Relaxed structures from a DFT study of these cases:
- solid Mo(C5H4tBu)2Br2; molecular crystal, 2 formula units per primitive cell
- gaseous Mo(C5H4tBu)2Br2; 2 formula units per primitive cell

They can include metastable forms, forms that only their symmetry keeps from distorting, and reference structures, such as a clean host or a free molecule. Many lattices were held, and may come from another functional.

The crystal (MoC18H26Br2), relaxed in rev-vdW-DF2 with the lattice free:
{"group": "P2_12_12", "cell": {"a": 10.301, "b": 12.409, "c": 6.963}, "sites": [["Br", "4c", 0.1265, 0.9083, 0.1218], ["C", "4c", 0.0125, 0.3416, 0.5384], ["C", "4c", 0.0276, 0.6564, 0.8918], ["C", "4c", 0.0404, 0.7249, 0.709], ["C", "4c", 0.0416, 0.1733, 0.7233], ["C", "4c", 0.0657, 0.0991, 0.5696], ["C", "4c", 0.1354, 0.1459, 0.8702], ["C", "4c", 0.174, 0.0315, 0.6174], ["C", "4c", 0.1838, 0.7501, 0.6693], ["C", "4c", 0.218, 0.0622, 0.8005], ["H", "4c", 0.0081, 0.2958, 0.4027], ["H", "4c", 0.0139, 0.0966, 0.4328], ["H", "4c", 0.0464, 0.5848, 0.5212], ["H", "4c", 0.0663, 0.6989, 0.0181], ["H", "4c", 0.0748, 0.365, 0.9188], ["H", "4c", 0.0825, 0.5809, 0.8717], ["H", "4c", 0.1139, 0.3658, 0.5647], ["H", "4c", 0.1436, 0.1839, 0.0103], ["H", "4c", 0.1955, 0.7882, 0.5272], ["H", "4c", 0.2033, 0.5245, 0.1202], ["H", "4c", 0.214, 0.9686, 0.5263], ["H", "4c", 0.2242, 0.8039, 0.7802], ["H", "4c", 0.2402, 0.6746, 0.6676], ["Mo", "2a", 0, 0, 0.8291]]}

A free molecule (2 Br, 18 C, 26 H and 1 Mo atoms), relaxed in rev-vdW-DF2:
47
pbc="F F F"
H 2.467 0.248 3.497
H 3.326 1.786 3.8
H 3.983 0.623 2.626
H 0.436 2.984 1.791
H 1.326 3.142 3.319
H 0.357 1.67 3.013
H 2.587 3.412 0.515
H 4.019 2.387 0.798
H 3.485 3.543 2.049
H -1.963 -3.508 -1.491
H -3.091 -3.308 -2.863
H -3.628 -2.918 -1.214
H -0.836 -0.397 -3.384
H -1.524 -1.867 -4.104
H -0.305 -2.011 -2.803
H -3.181 0.43 -2.879
H -4.3 -0.571 -1.916
H -3.87 -1.058 -3.578
H 2.462 -1.917 -1.152
H 1.097 0.022 -2.412
H -2.111 -0.348 2.547
H -1.392 1.884 1.239
H 2.906 -1.149 1.367
H 0.759 2.061 -0.649
H -2.368 -2.33 0.774
H -1.275 1.279 -1.407
Br 0.408 -1.471 2.897
Br 0.324 -3.259 0.014
C 3.05 1.051 3.027
C 1.01 2.423 2.546
C 3.135 2.838 1.278
C -2.767 -2.881 -1.901
C -1.165 -1.426 -3.16
C -3.481 -0.605 -2.652
C 2.243 1.753 1.924
C -2.292 -1.437 -2.118
C 2.189 -0.955 -0.732
C 1.443 0.048 -1.384
C -2.003 -0.247 1.472
C -1.592 0.916 0.79
C 2.416 -0.546 0.61
C 1.243 1.111 -0.434
C -2.13 -1.3 0.526
C -1.504 0.58 -0.606
C 1.871 0.776 0.815
C -1.868 -0.797 -0.801
Mo 0.102 -0.661 0.407

A free molecule (2 Br, 18 C, 26 H and 1 Mo atoms), relaxed in rev-vdW-DF2:
47
pbc="F F F"
H -0.197 -2.91 0.089
H -0.449 -2.617 1.836
H 0.348 -4.103 1.285
H 2.295 -3.71 2.76
H 1.57 -2.194 3.364
H 3.217 -2.184 2.682
H 3.584 -2.582 0.192
H 2.206 -2.769 -0.902
H 2.612 -4.069 0.262
H -4.493 2.322 -1.033
H -4.009 0.654 -1.448
H -3.484 2.016 -2.472
H -1.048 3.5 -0.008
H -2.774 3.967 -0.135
H -1.795 3.711 -1.597
H -3.574 2.066 1.25
H -1.891 1.592 1.551
H -3.067 0.398 0.927
H 2.892 2.233 0.901
H 0.294 2.256 1.666
H 0.674 0.018 -3.702
H 0.113 -1.999 -1.986
H 3.651 -0.283 0.509
H -0.538 -0.332 1.697
H -0.603 2.207 -2.903
H -1.527 -0.971 -0.075
Br 3.024 -0.059 -2.215
Br 1.666 3.02 -1.469
C 0.25 -3.024 1.087
C 2.214 -2.626 2.581
C 2.56 -2.978 0.117
C -3.674 1.704 -1.434
C -1.977 3.346 -0.575
C -2.743 1.45 0.872
C 1.632 -2.36 1.173
C -2.406 1.872 -0.565
C 2.262 1.362 1.041
C 0.87 1.381 1.38
C 0.024 0.081 -2.837
C -0.218 -0.969 -1.892
C 2.661 0.022 0.834
C 0.443 0.008 1.385
C -0.657 1.243 -2.408
C -1.078 -0.409 -0.886
C 1.55 -0.851 1.023
C -1.343 0.981 -1.186
Mo 0.937 0.592 -0.736
